Relaxed surfaces of IrCu6O8 (P-1)

Miller indices refer to the conventional cell with roughly a = 6.3 Å, b = 5.9 Å, c = 6.5 Å, alpha = 55.3°, beta = 55.2°, gamma = 65.8°. A slab's termination, or an adsorbate's site, needn't be the most stable one. Unless it was free, the lattice is the bulk crystal's, which may come from another functional.

A (100) slab (12 Cu, 2 Ir and 16 O atoms, net moment 3.4 μB), relaxed in r2SCAN with the first 15 atoms held:
30
Lattice="5.7619 0 0 -2.3084 5.4554 0 0 0 24.2806" pbc="T T F"
O 0.155 1.633 6.18
O 2.174 4.373 6.432
O -0.689 4.46 6.44
Ir 0.154 0.018 7.195
Cu -1.044 2.737 7.246
Cu 1.76 2.721 7.24
Cu 0.749 5.448 7.239
O 4.435 1.016 8.109
O 1.624 1.014 8.18
O 3.822 3.965 8.584
O 0.976 3.417 8.969
Cu 0.691 1.702 9.837
Cu -0.463 4.429 9.837
Cu 2.418 4.429 9.837
O -1.902 5.442 10.705
O 1.003 4.903 11.061
O -0.079 2.357 11.541
O 2.883 2.362 11.535
Cu 2.549 0.667 12.38
Ir 1.378 3.394 12.405
Cu 4.262 3.41 12.403
Cu 5.418 0.701 12.46
O 2.83 4.454 13.247
O -0.102 4.437 13.27
O 1.715 1.832 13.655
O 4.747 1.359 14.503
Cu 3.239 2.318 15.035
Cu 2.185 5.015 15.044
Cu 0.463 2.37 15.084
O 1.881 3.365 15.775

A (100) slab with H2O added as an adsorbate (24 Cu, 2 H, 4 Ir and 33 O atoms, net moment 5.5 μB), relaxed in r2SCAN with the first 30 atoms held:
63
Lattice="3.4534 5.4554 0 -8.0703 5.4554 0 0 0 24.2806" pbc="T T F"
O -3.903 3.389 5.991
O 1.859 3.389 5.991
Cu -2.541 2.338 6.721
Cu 0.441 2.39 6.685
Cu -3.594 5.037 6.726
Cu 2.168 5.037 6.726
Cu -4.85 7.794 6.721
Cu -1.867 7.845 6.685
O -1.037 1.38 7.261
O -3.346 6.836 7.261
O -6.364 7.304 8.097
O -0.602 7.304 8.097
O -5.864 4.434 8.49
O -0.102 4.434 8.49
O -2.932 4.463 8.518
O -5.24 9.918 8.518
Cu -0.344 0.676 9.361
Ir -4.38 3.404 9.361
Cu -1.499 3.404 9.361
Ir 1.382 3.404 9.361
Cu -5.534 6.131 9.361
Cu -2.653 6.131 9.361
Cu 0.228 6.131 9.361
Cu -3.807 8.859 9.361
O -2.902 2.378 10.229
O -0.057 2.36 10.248
O -5.211 7.834 10.229
O -2.366 7.816 10.248
O -4.75 4.909 10.705
O 1.012 4.909 10.705
O -7.647 5.428 11.082
O -1.889 5.437 11.097
Cu -6.213 4.424 11.942
Cu 2.437 4.425 11.939
Cu -1.579 7.149 11.942
Cu 0.691 1.678 11.951
Cu -3.341 4.448 11.958
Cu -0.458 4.434 11.966
O -4.784 3.417 12.753
O 0.992 3.402 12.787
O -1.939 3.973 13.225
O -4.208 9.386 13.182
O -1.329 1.079 13.645
O -6.555 6.486 13.644
O -0.73 6.494 13.619
O -3.675 6.374 13.679
Cu -6.265 8.236 14.411
Cu -4.07 2.764 14.505
Ir -7.958 5.431 14.544
Cu 0.708 5.527 14.504
Cu -1.068 2.764 14.562
Ir -2.187 5.468 14.617
Cu -3.419 8.126 14.584
Cu -5.067 5.447 14.705
O 2.081 4.437 15.253
O -3.6 4.335 15.391
O -0.678 4.489 15.355
O -3.082 9.845 15.396
O -2.194 7.015 15.668
O -5.278 7.4 15.748
O -0.268 1.499 15.847
H 0.484 1.718 16.412
H -5.151 7.923 16.549

A (100) slab with H2O added as an adsorbate (24 Cu, 2 H, 4 Ir and 33 O atoms, net moment 6.9 μB), relaxed in r2SCAN with the first 30 atoms held:
63
Lattice="3.4534 5.4554 0 -8.0703 5.4554 0 0 0 24.2806" pbc="T T F"
O -3.903 3.389 5.991
O 1.859 3.389 5.991
Cu -2.541 2.338 6.721
Cu 0.441 2.39 6.685
Cu -3.594 5.037 6.726
Cu 2.168 5.037 6.726
Cu -4.85 7.794 6.721
Cu -1.867 7.845 6.685
O -1.037 1.38 7.261
O -3.346 6.836 7.261
O -6.364 7.304 8.097
O -0.602 7.304 8.097
O -5.864 4.434 8.49
O -0.102 4.434 8.49
O -2.932 4.463 8.518
O -5.24 9.918 8.518
Cu -0.344 0.676 9.361
Ir -4.38 3.404 9.361
Cu -1.499 3.404 9.361
Ir 1.382 3.404 9.361
Cu -5.534 6.131 9.361
Cu -2.653 6.131 9.361
Cu 0.228 6.131 9.361
Cu -3.807 8.859 9.361
O -2.902 2.378 10.229
O -0.057 2.36 10.248
O -5.211 7.834 10.229
O -2.366 7.816 10.248
O -4.75 4.909 10.705
O 1.012 4.909 10.705
O -7.649 5.436 11.097
O -1.889 5.436 11.085
Cu 0.733 1.692 11.943
Cu -3.334 4.431 11.941
Cu -0.458 4.427 11.936
Cu -1.595 7.141 11.949
Cu -6.22 4.427 11.963
Cu 2.419 4.447 11.959
O -4.771 3.405 12.784
O 0.966 3.417 12.756
O -1.921 3.955 13.189
O -4.254 9.441 13.23
O -6.477 6.499 13.626
O -3.65 6.525 13.636
O -0.742 6.477 13.63
O -1.371 0.983 13.685
Cu -1.048 2.733 14.513
Cu -3.958 2.768 14.466
Cu 1.745 2.76 14.51
Cu -5.054 5.506 14.515
Cu 0.7 5.44 14.599
Ir -7.949 5.487 14.614
Ir -2.208 5.479 14.57
Cu -3.389 8.194 14.59
O -3.665 4.446 15.299
O -0.758 4.435 15.372
O 2.142 4.365 15.371
O -6.467 4.489 15.361
O 0.087 1.61 15.643
O -2.404 6.985 15.749
O 0.035 7.347 16.241
H -0.95 7.171 16.404
H -3.141 2.595 16.842

A (100) slab with H2O added as an adsorbate (24 Cu, 2 H, 4 Ir and 33 O atoms, net moment 6.6 μB), relaxed in r2SCAN with the first 30 atoms held:
63
Lattice="3.4534 5.4554 0 -8.0703 5.4554 0 0 0 24.2806" pbc="T T F"
O 0.155 1.633 6.18
O -2.153 7.089 6.18
O -3.588 4.373 6.432
O 2.174 4.373 6.432
O -6.451 4.46 6.44
O -0.689 4.46 6.44
Cu -4.002 2.721 7.24
Cu -1.044 2.737 7.246
Cu -5.013 5.448 7.239
Cu 0.749 5.448 7.239
Ir -7.917 5.474 7.195
Ir -2.155 5.474 7.195
Cu -6.31 8.177 7.24
Cu -3.352 8.192 7.246
O -1.327 1.016 8.109
O -3.635 6.471 8.109
O -6.446 6.469 8.18
O -0.684 6.469 8.18
O -1.94 3.965 8.584
O -4.248 9.421 8.584
O -4.786 3.417 8.969
O 0.976 3.417 8.969
Cu 0.691 1.702 9.837
Cu -6.225 4.429 9.837
Cu -3.344 4.429 9.837
Cu -0.463 4.429 9.837
Cu 2.418 4.429 9.837
Cu -1.617 7.157 9.837
O -7.664 5.442 10.705
O -1.902 5.442 10.705
O -4.756 4.856 11.102
O 0.994 4.893 11.061
O -5.238 7.798 11.407
O -0.055 2.347 11.55
O -2.866 2.369 11.548
O -2.378 7.802 11.558
Cu -3.864 8.814 12.255
Ir -4.359 3.359 12.445
Cu -1.456 3.383 12.399
Ir 1.412 3.399 12.39
Cu 0.26 6.108 12.407
Cu -5.472 6.171 12.359
Cu -0.338 0.706 12.457
Cu -2.622 6.126 12.459
O -2.862 4.4 13.235
O -5.226 9.921 13.225
O -0.055 4.409 13.302
O -5.958 4.487 13.261
O -6.182 7.335 13.72
O -0.513 7.297 13.723
H -6.177 4.474 14.215
O -3.256 6.769 14.304
O -0.918 1.393 14.439
Cu -2.397 2.355 15.023
Cu 0.509 2.452 15.041
Cu -3.436 5.028 15.009
Cu 2.186 5.095 15.049
Cu -4.745 7.928 14.964
Cu -1.77 7.866 15.064
O -3.715 3.403 15.788
O 1.873 3.444 15.784
O -3.248 8.905 15.766
H -3.282 9.155 16.693

A (100) slab with NH3 added as an adsorbate (24 Cu, 3 H, 4 Ir, 1 N and 32 O atoms, net moment 6.9 μB), relaxed in r2SCAN with the first 30 atoms held:
64
Lattice="3.4534 5.4554 0 -8.0703 5.4554 0 0 0 24.2806" pbc="T T F"
O -3.903 3.389 5.991
O 1.859 3.389 5.991
Cu -2.541 2.338 6.721
Cu 0.441 2.39 6.685
Cu -3.594 5.037 6.726
Cu 2.168 5.037 6.726
Cu -4.85 7.794 6.721
Cu -1.867 7.845 6.685
O -1.037 1.38 7.261
O -3.346 6.836 7.261
O -6.364 7.304 8.097
O -0.602 7.304 8.097
O -5.864 4.434 8.49
O -0.102 4.434 8.49
O -2.932 4.463 8.518
O -5.24 9.918 8.518
Cu -0.344 0.676 9.361
Ir -4.38 3.404 9.361
Cu -1.499 3.404 9.361
Ir 1.382 3.404 9.361
Cu -5.534 6.131 9.361
Cu -2.653 6.131 9.361
Cu 0.228 6.131 9.361
Cu -3.807 8.859 9.361
O -2.902 2.378 10.229
O -0.057 2.36 10.248
O -5.211 7.834 10.229
O -2.366 7.816 10.248
O -4.75 4.909 10.705
O 1.012 4.909 10.705
O -1.881 5.428 11.087
O -7.654 5.451 11.086
Cu -6.23 4.435 11.924
Cu -3.342 4.43 11.941
Cu -1.586 7.142 11.94
Cu 0.736 1.701 11.959
Cu -0.451 4.416 11.959
Cu 2.412 4.457 11.958
O -4.814 3.417 12.754
O 0.997 3.405 12.828
O -1.948 3.964 13.199
O -4.241 9.467 13.202
O -1.357 1.018 13.594
O -6.452 6.501 13.624
O -3.626 6.477 13.617
O -0.723 6.492 13.619
Cu -4.014 2.747 14.524
Cu -1.098 2.724 14.52
Cu -5.029 5.424 14.462
Cu 0.691 5.472 14.489
Cu -3.323 8.226 14.479
Ir -7.953 5.516 14.58
Ir -2.191 5.482 14.585
Cu -6.203 8.197 14.564
O -3.628 4.386 15.345
O -6.465 4.494 15.348
O -0.739 4.457 15.343
O 2.075 4.475 15.317
O -2.241 7.089 15.623
O -0.083 1.534 15.701
N -5.468 7.515 16.388
H -4.546 7.108 16.539
H -6.178 6.891 16.763
H -5.508 8.39 16.903

A (100) slab with NH3 added as an adsorbate (24 Cu, 3 H, 4 Ir, 1 N and 32 O atoms, net moment 6.7 μB), relaxed in r2SCAN with the first 30 atoms held:
64
Lattice="3.4534 5.4554 0 -8.0703 5.4554 0 0 0 24.2806" pbc="T T F"
O 0.155 1.633 6.18
O -2.153 7.089 6.18
O -3.588 4.373 6.432
O 2.174 4.373 6.432
O -6.451 4.46 6.44
O -0.689 4.46 6.44
Cu -4.002 2.721 7.24
Cu -1.044 2.737 7.246
Cu -5.013 5.448 7.239
Cu 0.749 5.448 7.239
Ir -7.917 5.474 7.195
Ir -2.155 5.474 7.195
Cu -6.31 8.177 7.24
Cu -3.352 8.192 7.246
O -1.327 1.016 8.109
O -3.635 6.471 8.109
O -6.446 6.469 8.18
O -0.684 6.469 8.18
O -1.94 3.965 8.584
O -4.248 9.421 8.584
O -4.786 3.417 8.969
O 0.976 3.417 8.969
Cu 0.691 1.702 9.837
Cu -6.225 4.429 9.837
Cu -3.344 4.429 9.837
Cu -0.463 4.429 9.837
Cu 2.418 4.429 9.837
Cu -1.617 7.157 9.837
O -7.664 5.442 10.705
O -1.902 5.442 10.705
O -4.763 4.902 11.071
O 1.008 4.884 11.063
O -2.887 2.351 11.498
O -0.067 2.359 11.547
O -2.401 7.8 11.536
O -5.203 7.806 11.563
Cu 0.238 6.111 12.35
Ir -4.389 3.377 12.391
Cu -1.501 3.402 12.367
Ir 1.382 3.397 12.429
Cu -5.539 6.115 12.425
Cu -3.806 8.854 12.401
Cu -0.332 0.709 12.461
Cu -2.661 6.133 12.453
O -2.925 4.415 13.226
O -5.218 9.911 13.23
O -5.857 4.411 13.289
O -0.125 4.447 13.268
O -0.607 7.26 13.623
O -6.351 7.332 13.742
O -0.961 1.404 14.421
O -3.311 6.734 14.457
Cu -2.585 2.227 14.913
Cu -3.614 4.953 15.043
Cu 2.358 5.088 15.039
Cu -4.719 7.791 15.021
Cu 0.52 2.548 15.106
Cu -1.887 7.774 15.098
H -0.738 4.551 15.687
O -3.875 3.283 15.783
O 2.105 3.454 15.808
N -0.568 3.769 16.319
H -1.453 3.532 16.763
H 0.096 4.069 17.025
